Relaxed structures: P6/mmm ScB2(0001) on Pmc21 ScAlN2(010) [wurtzite (10-10)]

10 cells of ScB2(0001) on 5 of ScAlN2(010), with [14-50] along [201]; the film is strained by +0.2% and −4.4% in the plane and +0.8% along its normal. The learned potential PET-MAD placed the film on the substrate, for up to three pairs of terminations. DFT then relaxed up to 6 Å on each side of the interface, with the rest of the substrate held and the rest of the film rigid, and the same atoms of each slab alone.

The interface (40 Al, 80 B, 80 N and 80 Sc atoms), relaxed in r2SCAN+rVV10:
280
Lattice="-6.6435 4.9339 0 -3.3217 -9.8678 0 0 0 50.4" pbc="T T F"
N -6.65 -7.006 7.313
N -3.328 -7.006 7.313
Sc -6.649 -4.965 7.288
Sc -3.328 -4.965 7.288
N -6.65 -2.072 7.313
N -3.328 -2.072 7.313
Sc -6.649 -0.031 7.288
Sc -3.328 -0.031 7.288
N -6.65 2.862 7.313
Sc -6.649 4.903 7.288
Al -4.989 -7.435 8.15
Al -8.311 -2.501 8.15
Al -4.989 -2.501 8.15
Al -1.667 -2.501 8.15
Al -4.989 2.433 8.15
N -8.311 -4.423 8.295
N -4.989 -4.423 8.295
N -1.667 -4.423 8.295
N -4.989 0.511 8.295
N -1.667 0.511 8.295
N -4.988 -6.898 9.964
N -8.31 -1.964 9.964
N -4.988 -1.964 9.964
N -1.666 -1.964 9.964
N -4.988 2.97 9.964
Al -8.309 -5.023 10.084
Al -4.988 -5.023 10.084
Al -8.309 -0.089 10.084
Al -4.988 -0.09 10.084
Al -1.666 -0.089 10.084
N -3.326 -9.559 10.989
Sc -6.647 -7.395 11.036
Sc -3.325 -7.395 11.036
N -6.648 -4.625 10.989
N -3.326 -4.625 10.989
Sc -6.647 -2.461 11.036
Sc -3.325 -2.461 11.036
N -6.648 0.309 10.989
N -3.326 0.309 10.989
Sc -6.647 2.473 11.036
Sc -3.322 -9.865 13.105
Sc -6.644 -4.931 13.105
Sc -3.322 -4.931 13.105
Sc -6.644 0.003 13.105
Sc -3.322 0.003 13.105
N -6.643 -7.093 13.153
N -3.322 -7.093 13.153
N -6.644 -2.159 13.153
N -3.322 -2.159 13.153
N -6.644 2.775 13.153
Al -4.983 -7.493 14.08
Al -8.304 -2.559 14.08
Al -4.983 -2.559 14.08
Al -1.661 -2.559 14.08
Al -4.983 2.375 14.08
N -8.304 -4.437 14.199
N -4.983 -4.437 14.199
N -1.661 -4.437 14.199
N -4.983 0.497 14.199
N -1.661 0.497 14.199
N -4.983 -6.904 15.852
N -8.304 -1.97 15.852
N -4.983 -1.97 15.852
N -1.661 -1.97 15.852
N -4.983 2.964 15.852
Al -8.304 -5.026 15.97
Al -4.983 -5.026 15.97
Al -8.304 -0.092 15.97
Al -4.983 -0.092 15.97
Al -1.661 -0.092 15.97
N -3.322 -9.56 16.898
Sc -6.644 -7.398 16.946
Sc -3.322 -7.398 16.946
N -6.644 -4.626 16.898
N -3.322 -4.626 16.898
Sc -6.644 -2.464 16.946
Sc -3.322 -2.464 16.946
N -6.644 0.308 16.898
N -3.322 0.308 16.898
Sc -6.644 2.47 16.946
Sc -3.322 -9.865 19.021
Sc -6.644 -4.931 19.021
Sc -3.322 -4.931 19.021
Sc -6.644 0.003 19.021
Sc -3.322 0.003 19.021
N -6.643 -7.093 19.069
N -3.322 -7.093 19.069
N -6.644 -2.159 19.069
N -3.322 -2.159 19.069
N -6.644 2.775 19.069
Al -4.983 -7.493 19.996
Al -8.304 -2.559 19.996
Al -4.983 -2.559 19.996
Al -1.661 -2.559 19.996
Al -4.983 2.375 19.996
N -8.304 -4.437 20.115
N -4.983 -4.437 20.115
N -1.661 -4.437 20.115
N -4.983 0.497 20.115
N -1.661 0.497 20.115
N -4.983 -6.904 21.767
N -8.304 -1.97 21.767
N -4.983 -1.97 21.767
N -1.661 -1.97 21.767
N -4.983 2.964 21.767
Al -8.304 -5.026 21.886
Al -4.983 -5.026 21.886
Al -8.304 -0.092 21.886
Al -4.983 -0.092 21.886
Al -1.661 -0.092 21.886
N -3.322 -9.56 22.813
N -6.644 -4.626 22.813
N -3.322 -4.626 22.813
N -6.644 0.308 22.813
N -3.322 0.308 22.813
Sc -6.644 -7.398 22.861
Sc -3.322 -7.398 22.861
Sc -6.644 -2.464 22.861
Sc -3.322 -2.464 22.861
Sc -6.644 2.47 22.861
Sc -9.961 -4.928 24.939
Sc -6.627 -4.927 24.918
Sc -3.317 -4.926 24.923
Sc -6.639 -0.001 24.936
N -6.619 -7.094 24.964
N -3.314 -7.094 24.967
N -6.644 -2.158 24.964
N -3.324 -2.151 24.969
Sc -3.319 0.001 24.964
N -6.628 2.785 24.957
Al -4.966 -7.497 25.904
Al -1.649 -2.556 25.886
Al -8.298 -2.543 25.903
Al -4.987 -2.529 25.914
Al -4.967 2.362 25.873
N -8.285 -4.435 26.02
N -4.976 -4.426 26.022
N -1.66 -4.438 26.013
N -4.987 0.491 26.061
N -1.651 0.498 26.077
N -1.651 -1.934 27.607
N -5.055 -1.842 27.646
N -4.907 2.884 27.623
N -4.915 -6.973 27.677
Al -8.188 -5.133 27.736
N -8.31 -1.93 27.659
Al -4.926 -5.101 27.755
Al -1.721 -4.98 27.813
Al -1.569 -0.121 27.84
Al -5.167 0.011 27.882
N -3.388 -4.454 28.639
N -9.778 -4.834 28.743
N -6.545 -4.683 28.651
Sc -6.656 -2.483 28.744
Sc -3.336 -2.226 28.718
Sc -3.254 -7.558 28.758
N -6.827 0.529 28.78
Sc -3.295 2.391 28.791
Sc -6.621 2.681 28.823
N -3.289 0.217 28.976
B -6.616 -4.874 30.127
B -3.315 -4.405 30.111
B -7.025 0.927 30.394
B -6.217 4.566 30.37
B -4.183 0.078 30.455
B -2.395 0.465 30.458
B -1.776 -2.538 30.746
B -1.278 -0.909 30.709
B -5.304 1.464 30.71
B -4.815 3.106 30.703
B -5.18 -7.683 30.804
B -2.692 -5.87 30.816
B -4.743 -1.631 30.806
B -7.651 -0.672 30.844
B -6.384 -6.431 30.868
B -8.902 -3.713 30.928
B -7.233 -3.451 30.916
B -3.534 -2.867 30.922
B -3.418 -7.375 31.01
B -6.497 -1.919 30.978
Sc -6.614 2.742 32.331
Sc -4.006 -9.112 32.438
Sc -2.276 -4.187 32.438
Sc -5.912 -0.199 32.426
Sc -4.622 -6.113 32.527
Sc -7.64 -5.142 32.462
Sc -5.309 -3.187 32.531
Sc -2.963 -1.214 32.465
Sc -3.627 1.772 32.459
Sc -8.281 -2.185 32.624
B -5.189 -7.781 34.248
B -1.739 -2.525 34.246
B -4.728 -1.528 34.247
B -1.192 -0.881 34.23
B -4.181 0.117 34.238
B -2.413 0.441 34.243
B -7.165 1.109 34.227
B -5.402 1.436 34.226
B -4.857 3.079 34.249
B -6.075 4.38 34.231
B -3.42 -7.456 34.279
B -6.404 -6.462 34.263
B -2.858 -5.8 34.292
B -5.848 -4.819 34.267
B -4.071 -4.49 34.267
B -8.847 -3.846 34.281
B -7.062 -3.508 34.296
B -3.513 -2.85 34.267
B -6.5 -1.852 34.28
B -7.715 -0.53 34.278
Sc -3.963 -9.095 36.027
Sc -4.627 -6.135 36.027
Sc -7.617 -5.148 36.027
Sc -2.302 -4.162 36.027
Sc -5.291 -3.175 36.027
Sc -8.281 -2.188 36.027
Sc -2.966 -1.201 36.027
Sc -5.956 -0.214 36.027
Sc -3.63 1.759 36.027
Sc -6.62 2.746 36.027
B -5.18 -7.78 37.807
B -3.41 -7.452 37.806
B -6.399 -6.466 37.806
B -2.854 -5.806 37.807
B -5.844 -4.819 37.807
B -4.074 -4.492 37.806
B -8.834 -3.832 37.807
B -7.064 -3.505 37.806
B -3.519 -2.846 37.807
B -1.749 -2.519 37.806
B -6.508 -1.859 37.807
B -4.739 -1.532 37.806
B -1.194 -0.872 37.807
B -7.728 -0.545 37.806
B -4.183 0.115 37.807
B -2.413 0.442 37.806
B -7.173 1.101 37.807
B -5.403 1.428 37.806
B -4.847 3.075 37.807
B -6.067 4.389 37.806
Sc -3.963 -9.093 39.57
Sc -4.627 -6.133 39.57
Sc -7.617 -5.146 39.57
Sc -2.302 -4.16 39.57
Sc -5.292 -3.173 39.57
Sc -8.281 -2.186 39.57
Sc -2.966 -1.199 39.57
Sc -5.956 -0.212 39.57
Sc -3.631 1.761 39.57
Sc -6.62 2.748 39.57
B -5.182 -7.781 41.364
B -3.412 -7.454 41.364
B -6.402 -6.467 41.364
B -2.857 -5.807 41.364
B -5.847 -4.821 41.364
B -4.076 -4.493 41.364
B -8.836 -3.834 41.364
B -7.066 -3.507 41.364
B -3.522 -2.847 41.364
B -1.751 -2.52 41.364
B -6.511 -1.86 41.364
B -4.741 -1.533 41.364
B -1.196 -0.873 41.364
B -7.73 -0.546 41.364
B -4.186 0.113 41.364
B -2.416 0.44 41.364
B -7.175 1.1 41.364
B -5.405 1.427 41.364
B -4.85 3.074 41.364
B -6.069 4.388 41.364
Sc -3.967 -9.092 43.093
Sc -4.632 -6.132 43.093
Sc -7.621 -5.145 43.093
Sc -2.307 -4.158 43.093
Sc -5.296 -3.171 43.093
Sc -8.286 -2.185 43.093
Sc -2.971 -1.198 43.093
Sc -5.96 -0.211 43.093
Sc -3.635 1.763 43.093
Sc -6.625 2.749 43.093

The strained slab of P6/mmm ScB2(0001) alone (80 B and 40 Sc atoms), relaxed in r2SCAN+rVV10:
120
Lattice="-6.6435 4.9339 0 -3.3217 -9.8678 0 0 0 25.6" pbc="T T F"
B -5.2 -7.781 6.68
B -3.369 -7.443 6.68
B -6.359 -6.456 6.68
B -2.875 -5.807 6.68
B -5.864 -4.82 6.68
B -4.034 -4.483 6.68
B -8.854 -3.834 6.68
B -7.023 -3.496 6.68
B -3.539 -2.847 6.68
B -1.708 -2.509 6.68
B -6.529 -1.861 6.68
B -4.698 -1.523 6.68
B -1.214 -0.873 6.68
B -7.688 -0.536 6.68
B -4.204 0.114 6.68
B -2.373 0.451 6.68
B -7.193 1.1 6.68
B -5.363 1.438 6.68
B -4.868 3.074 6.68
B -6.027 4.398 6.68
Sc -3.953 -9.092 8.307
Sc -4.617 -6.132 8.307
Sc -7.606 -5.145 8.307
Sc -2.292 -4.158 8.307
Sc -5.281 -3.171 8.307
Sc -8.271 -2.185 8.307
Sc -2.956 -1.198 8.307
Sc -5.946 -0.211 8.307
Sc -3.62 1.762 8.307
Sc -6.61 2.749 8.307
B -5.172 -7.775 10.137
B -3.397 -7.449 10.137
B -6.386 -6.462 10.137
B -2.847 -5.801 10.137
B -5.837 -4.814 10.137
B -4.061 -4.489 10.137
B -8.826 -3.828 10.137
B -7.051 -3.502 10.137
B -3.511 -2.841 10.137
B -1.736 -2.515 10.137
B -6.501 -1.854 10.137
B -4.726 -1.528 10.137
B -1.186 -0.867 10.137
B -7.715 -0.542 10.137
B -4.176 0.12 10.137
B -2.401 0.445 10.137
B -7.166 1.106 10.137
B -5.39 1.432 10.137
B -4.84 3.08 10.137
B -6.054 4.392 10.137
Sc -3.952 -9.092 11.894
Sc -4.617 -6.132 11.894
Sc -7.606 -5.145 11.894
Sc -2.292 -4.158 11.894
Sc -5.281 -3.171 11.894
Sc -8.271 -2.185 11.894
Sc -2.956 -1.198 11.894
Sc -5.946 -0.211 11.894
Sc -3.62 1.762 11.894
Sc -6.61 2.749 11.894
B -5.17 -7.776 13.674
B -3.4 -7.449 13.673
B -6.389 -6.462 13.673
B -2.844 -5.803 13.674
B -5.834 -4.816 13.674
B -4.064 -4.489 13.673
B -8.823 -3.829 13.674
B -7.054 -3.502 13.673
B -3.509 -2.842 13.674
B -1.739 -2.515 13.673
B -6.498 -1.856 13.674
B -4.729 -1.528 13.673
B -1.183 -0.869 13.674
B -7.718 -0.542 13.673
B -4.173 0.118 13.674
B -2.403 0.445 13.673
B -7.163 1.105 13.674
B -5.393 1.432 13.673
B -4.837 3.078 13.674
B -6.057 4.392 13.673
Sc -3.953 -9.09 15.438
Sc -4.617 -6.13 15.438
Sc -7.607 -5.143 15.438
Sc -2.292 -4.156 15.438
Sc -5.282 -3.169 15.438
Sc -8.271 -2.182 15.438
Sc -2.956 -1.196 15.438
Sc -5.946 -0.209 15.438
Sc -3.621 1.765 15.438
Sc -6.61 2.751 15.438
B -5.172 -7.777 17.231
B -3.402 -7.45 17.231
B -6.391 -6.463 17.231
B -2.847 -5.804 17.231
B -5.837 -4.817 17.231
B -4.066 -4.49 17.231
B -8.826 -3.83 17.231
B -7.056 -3.503 17.231
B -3.511 -2.844 17.231
B -1.741 -2.516 17.231
B -6.501 -1.857 17.231
B -4.731 -1.53 17.231
B -1.186 -0.87 17.231
B -7.72 -0.543 17.231
B -4.176 0.117 17.231
B -2.405 0.444 17.231
B -7.165 1.104 17.231
B -5.395 1.431 17.231
B -4.84 3.077 17.231
B -6.059 4.391 17.231
Sc -3.957 -9.088 18.96
Sc -4.622 -6.128 18.96
Sc -7.611 -5.141 18.96
Sc -2.296 -4.155 18.96
Sc -5.286 -3.168 18.96
Sc -8.275 -2.181 18.96
Sc -2.961 -1.194 18.96
Sc -5.95 -0.208 18.96
Sc -3.625 1.766 18.96
Sc -6.615 2.753 18.96

The interface (40 Al, 80 B, 80 N and 80 Sc atoms), relaxed in r2SCAN+rVV10:
280
Lattice="-6.6435 4.9339 0 -3.3217 -9.8678 0 0 0 50.4" pbc="T T F"
N -6.65 -7.006 7.178
N -3.328 -7.006 7.178
Sc -6.649 -4.965 7.153
Sc -3.328 -4.965 7.153
N -6.65 -2.072 7.178
N -3.328 -2.072 7.178
Sc -6.649 -0.031 7.153
Sc -3.328 -0.031 7.153
N -6.65 2.862 7.178
Sc -6.649 4.903 7.153
Al -4.989 -7.435 8.015
Al -8.311 -2.501 8.015
Al -4.989 -2.501 8.015
Al -1.667 -2.501 8.015
Al -4.989 2.433 8.015
N -8.311 -4.423 8.16
N -4.989 -4.423 8.16
N -1.667 -4.423 8.16
N -4.989 0.511 8.16
N -1.667 0.511 8.16
N -4.988 -6.898 9.83
N -8.31 -1.964 9.83
N -4.988 -1.964 9.83
N -1.666 -1.964 9.83
N -4.988 2.97 9.83
Al -8.309 -5.023 9.949
Al -4.988 -5.023 9.949
Al -8.309 -0.089 9.949
Al -4.988 -0.09 9.949
Al -1.666 -0.089 9.949
N -3.326 -9.559 10.855
Sc -6.647 -7.395 10.902
Sc -3.325 -7.395 10.902
N -6.648 -4.625 10.855
N -3.326 -4.625 10.855
Sc -6.647 -2.461 10.902
Sc -3.325 -2.461 10.902
N -6.648 0.309 10.855
N -3.326 0.309 10.855
Sc -6.647 2.473 10.902
Sc -3.322 -9.865 12.971
N -6.643 -7.093 13.019
N -3.322 -7.093 13.019
Sc -6.644 -4.931 12.971
Sc -3.322 -4.931 12.971
N -6.644 -2.159 13.019
N -3.322 -2.159 13.019
Sc -6.644 0.003 12.971
Sc -3.322 0.003 12.971
N -6.644 2.775 13.019
Al -4.983 -7.493 13.946
Al -8.304 -2.559 13.946
Al -4.983 -2.559 13.946
Al -1.661 -2.559 13.946
Al -4.983 2.375 13.946
N -8.304 -4.437 14.065
N -4.983 -4.437 14.065
N -1.661 -4.437 14.065
N -4.983 0.497 14.065
N -1.661 0.497 14.065
N -4.983 -6.904 15.717
N -8.304 -1.97 15.717
N -4.983 -1.97 15.717
N -1.661 -1.97 15.717
N -4.983 2.964 15.717
Al -8.304 -5.026 15.836
Al -4.983 -5.026 15.836
Al -8.304 -0.092 15.836
Al -4.983 -0.092 15.836
Al -1.661 -0.092 15.836
N -3.322 -9.56 16.763
Sc -6.644 -7.398 16.811
Sc -3.322 -7.398 16.811
N -6.644 -4.626 16.763
N -3.322 -4.626 16.763
Sc -6.644 -2.464 16.811
Sc -3.322 -2.464 16.811
N -6.644 0.308 16.763
N -3.322 0.308 16.763
Sc -6.644 2.47 16.811
Sc -3.322 -9.865 18.886
N -6.643 -7.093 18.934
N -3.322 -7.093 18.934
Sc -6.644 -4.931 18.886
Sc -3.322 -4.931 18.886
N -6.644 -2.159 18.934
N -3.322 -2.159 18.934
Sc -6.644 0.003 18.886
Sc -3.322 0.003 18.886
N -6.644 2.775 18.934
Al -4.983 -7.493 19.862
Al -8.304 -2.559 19.862
Al -4.983 -2.559 19.862
Al -1.661 -2.559 19.862
Al -4.983 2.375 19.862
N -8.304 -4.437 19.98
N -4.983 -4.437 19.98
N -1.661 -4.437 19.98
N -4.983 0.497 19.98
N -1.661 0.497 19.98
N -4.983 -6.904 21.633
N -8.304 -1.97 21.633
N -4.983 -1.97 21.633
N -1.661 -1.97 21.633
N -4.983 2.964 21.633
Al -8.304 -5.026 21.752
Al -4.983 -5.026 21.752
Al -8.304 -0.092 21.752
Al -4.983 -0.092 21.752
Al -1.661 -0.092 21.752
N -3.322 -9.56 22.679
Sc -6.644 -7.398 22.727
Sc -3.322 -7.398 22.727
N -6.644 -4.626 22.679
N -3.322 -4.626 22.679
Sc -6.644 -2.464 22.727
Sc -3.322 -2.464 22.727
N -6.644 0.308 22.679
N -3.322 0.308 22.679
Sc -6.644 2.47 22.727
N -6.648 -7.091 24.818
N -3.319 -7.085 24.811
Sc -6.636 -4.925 24.812
Sc -3.3 -4.924 24.817
N -6.637 -2.155 24.82
N -3.309 -2.153 24.816
Sc -6.645 0.013 24.829
Sc -3.327 0.01 24.816
Sc -0.011 0.001 24.802
N -6.647 2.768 24.82
Al -4.979 -7.492 25.707
Al -8.307 -2.558 25.713
Al -4.969 -2.552 25.712
Al -1.661 -2.549 25.729
Al -4.985 2.378 25.716
N -8.319 -4.435 25.896
N -4.957 -4.427 25.914
N -1.669 0.501 25.924
N -1.649 -4.423 25.975
N -4.984 0.505 25.953
N -4.957 -6.899 27.436
N -4.96 -1.933 27.447
N -5.012 2.989 27.446
N -8.293 -1.963 27.451
N -1.676 -1.909 27.461
Al -4.955 -5.062 27.713
Al -8.332 -5.031 27.702
Al -1.677 -0.054 27.744
Al -8.287 -0.141 27.78
Al -4.975 -0.102 27.757
Sc -6.609 -2.597 28.432
Sc -3.317 -7.445 28.48
Sc -6.668 -7.304 28.481
Sc -3.305 -2.512 28.466
Sc -6.668 2.434 28.46
N -6.64 -4.713 28.573
N -3.331 -9.61 28.753
N -3.313 -4.665 28.793
N -6.654 0.272 28.836
N -3.305 0.324 28.837
Sc -6.63 -4.776 30.812
Sc -4.963 0.192 30.786
Sc -3.625 -5.69 30.92
Sc -1.297 -3.813 30.916
Sc -2.001 -0.784 30.892
Sc -2.976 -8.763 30.977
Sc -5.948 -7.755 31.141
Sc -7.299 -1.764 31.123
Sc -5.594 3.178 31.139
Sc -4.344 -2.819 31.153
B -4.178 -7.388 32.742
B -2.43 -7.066 32.743
B -5.405 -6.077 32.737
B -1.878 -5.408 32.722
B -8.377 -5.077 32.73
B -4.874 -4.448 32.725
B -3.077 -4.106 32.728
B -7.844 -3.445 32.738
B -2.518 -2.455 32.711
B -0.773 -2.132 32.714
B -5.52 -1.453 32.748
B -3.753 -1.133 32.703
B -0.217 -0.487 32.733
B -6.723 -0.139 32.717
B -3.208 0.484 32.722
B -1.414 0.816 32.727
B -6.18 1.484 32.704
B -4.415 1.8 32.744
B -7.16 -6.4 32.762
B -6.094 -3.124 32.757
Sc -2.977 -8.71 34.514
Sc -5.963 -7.727 34.519
Sc -3.633 -5.746 34.514
Sc -6.627 -4.762 34.52
Sc -1.316 -3.772 34.511
Sc -4.302 -2.785 34.511
Sc -7.289 -1.795 34.517
Sc -1.975 -0.817 34.514
Sc -4.967 0.172 34.52
Sc -5.63 3.129 34.51
B -4.19 -7.392 36.284
B -2.42 -7.065 36.283
B -7.18 -6.405 36.284
B -5.41 -6.078 36.283
B -1.865 -5.418 36.284
B -8.399 -5.091 36.283
B -4.854 -4.432 36.284
B -3.085 -4.104 36.283
B -7.844 -3.445 36.284
B -6.074 -3.118 36.283
B -2.529 -2.458 36.284
B -0.759 -2.131 36.283
B -5.519 -1.471 36.284
B -3.749 -1.144 36.283
B -0.204 -0.485 36.284
B -6.739 -0.157 36.283
B -3.193 0.502 36.284
B -1.424 0.829 36.283
B -6.183 1.489 36.284
B -4.413 1.816 36.283
Sc -2.973 -8.708 38.062
Sc -5.963 -7.721 38.062
Sc -3.637 -5.747 38.062
Sc -6.627 -4.761 38.062
Sc -1.312 -3.774 38.062
Sc -4.302 -2.787 38.062
Sc -7.291 -1.8 38.062
Sc -1.976 -0.814 38.062
Sc -4.966 0.173 38.062
Sc -5.631 3.133 38.062
B -4.19 -7.396 39.833
B -2.418 -7.068 39.832
B -7.18 -6.409 39.833
B -5.408 -6.081 39.832
B -1.865 -5.422 39.833
B -8.398 -5.094 39.832
B -4.854 -4.436 39.833
B -3.083 -4.108 39.832
B -7.844 -3.449 39.833
B -6.072 -3.121 39.832
B -2.529 -2.462 39.833
B -0.758 -2.134 39.832
B -5.519 -1.475 39.833
B -3.747 -1.147 39.832
B -0.204 -0.488 39.833
B -6.737 -0.16 39.832
B -3.194 0.498 39.833
B -1.422 0.826 39.832
B -6.183 1.485 39.833
B -4.412 1.813 39.832
Sc -2.975 -8.712 41.648
Sc -5.965 -7.725 41.648
Sc -3.639 -5.752 41.648
Sc -6.629 -4.765 41.648
Sc -1.314 -3.778 41.648
Sc -4.304 -2.791 41.648
Sc -7.293 -1.804 41.648
Sc -1.979 -0.818 41.648
Sc -4.968 0.169 41.648
Sc -5.633 3.129 41.648
B -4.194 -7.398 43.315
B -2.42 -7.07 43.314
B -7.183 -6.411 43.315
B -5.41 -6.083 43.314
B -1.869 -5.424 43.315
B -8.399 -5.096 43.314
B -4.858 -4.437 43.315
B -3.084 -4.11 43.314
B -7.848 -3.45 43.315
B -6.074 -3.123 43.314
B -2.533 -2.464 43.315
B -0.759 -2.136 43.314
B -5.523 -1.477 43.315
B -3.749 -1.149 43.314
B -0.208 -0.49 43.315
B -6.738 -0.162 43.314
B -3.197 0.497 43.315
B -1.423 0.824 43.314
B -6.187 1.483 43.315
B -4.413 1.811 43.314

The strained slab of P6/mmm ScB2(0001) alone (80 B and 40 Sc atoms), relaxed in r2SCAN+rVV10:
120
Lattice="-6.6435 4.9339 0 -3.3217 -9.8678 0 0 0 25.6" pbc="T T F"
Sc -2.973 -8.714 6.638
Sc -5.963 -7.727 6.637
Sc -3.637 -5.754 6.638
Sc -6.627 -4.767 6.638
Sc -1.312 -3.78 6.638
Sc -4.302 -2.794 6.638
Sc -7.291 -1.807 6.638
Sc -1.977 -0.82 6.638
Sc -4.966 0.167 6.638
Sc -5.63 3.127 6.638
B -4.191 -7.398 8.375
B -2.419 -7.071 8.375
B -7.181 -6.411 8.375
B -5.409 -6.085 8.375
B -1.865 -5.424 8.375
B -8.399 -5.097 8.375
B -4.855 -4.438 8.375
B -3.084 -4.111 8.375
B -7.845 -3.451 8.375
B -6.073 -3.124 8.375
B -2.53 -2.464 8.375
B -0.758 -2.137 8.375
B -5.519 -1.477 8.375
B -3.748 -1.15 8.375
B -0.205 -0.491 8.375
B -6.738 -0.164 8.375
B -3.195 0.496 8.375
B -1.423 0.823 8.375
B -6.184 1.483 8.375
B -4.412 1.81 8.375
Sc -2.973 -8.715 10.164
Sc -5.963 -7.728 10.164
Sc -3.637 -5.755 10.164
Sc -6.627 -4.768 10.164
Sc -1.312 -3.781 10.164
Sc -4.302 -2.794 10.164
Sc -7.291 -1.807 10.164
Sc -1.976 -0.821 10.164
Sc -4.966 0.166 10.164
Sc -5.63 3.127 10.164
B -4.189 -7.398 11.929
B -2.42 -7.071 11.928
B -7.179 -6.411 11.929
B -5.409 -6.084 11.928
B -1.864 -5.425 11.929
B -8.399 -5.098 11.928
B -4.854 -4.438 11.929
B -3.084 -4.111 11.928
B -7.843 -3.451 11.929
B -6.074 -3.124 11.928
B -2.529 -2.464 11.929
B -0.759 -2.137 11.928
B -5.518 -1.478 11.929
B -3.748 -1.15 11.928
B -0.203 -0.491 11.929
B -6.738 -0.164 11.928
B -3.193 0.496 11.929
B -1.423 0.823 11.928
B -6.182 1.483 11.929
B -4.413 1.81 11.928
Sc -2.973 -8.714 13.707
Sc -5.962 -7.727 13.707
Sc -3.637 -5.754 13.707
Sc -6.626 -4.767 13.707
Sc -1.312 -3.78 13.707
Sc -4.301 -2.793 13.707
Sc -7.291 -1.807 13.707
Sc -1.976 -0.82 13.707
Sc -4.965 0.167 13.707
Sc -5.63 3.127 13.707
B -4.189 -7.402 15.478
B -2.418 -7.074 15.477
B -7.179 -6.415 15.478
B -5.407 -6.087 15.477
B -1.864 -5.428 15.478
B -8.397 -5.101 15.477
B -4.854 -4.442 15.478
B -3.082 -4.114 15.477
B -7.843 -3.455 15.478
B -6.072 -3.127 15.477
B -2.529 -2.468 15.478
B -0.757 -2.14 15.477
B -5.518 -1.481 15.478
B -3.747 -1.153 15.477
B -0.203 -0.495 15.478
B -6.736 -0.167 15.477
B -3.193 0.492 15.478
B -1.421 0.82 15.477
B -6.183 1.479 15.478
B -4.411 1.807 15.477
Sc -2.974 -8.718 17.293
Sc -5.964 -7.731 17.293
Sc -3.639 -5.758 17.293
Sc -6.628 -4.771 17.293
Sc -1.314 -3.784 17.293
Sc -4.303 -2.797 17.293
Sc -7.293 -1.811 17.293
Sc -1.978 -0.824 17.293
Sc -4.968 0.163 17.293
Sc -5.632 3.123 17.293
B -4.193 -7.404 18.96
B -2.419 -7.076 18.959
B -7.183 -6.417 18.96
B -5.409 -6.089 18.959
B -1.868 -5.43 18.96
B -8.399 -5.103 18.959
B -4.858 -4.443 18.96
B -3.084 -4.116 18.959
B -7.847 -3.457 18.96
B -6.073 -3.129 18.959
B -2.532 -2.47 18.96
B -0.758 -2.142 18.959
B -5.522 -1.483 18.96
B -3.748 -1.155 18.959
B -0.207 -0.496 18.96
B -6.738 -0.169 18.959
B -3.197 0.49 18.96
B -1.423 0.818 18.959
B -6.186 1.477 18.96
B -4.412 1.805 18.959
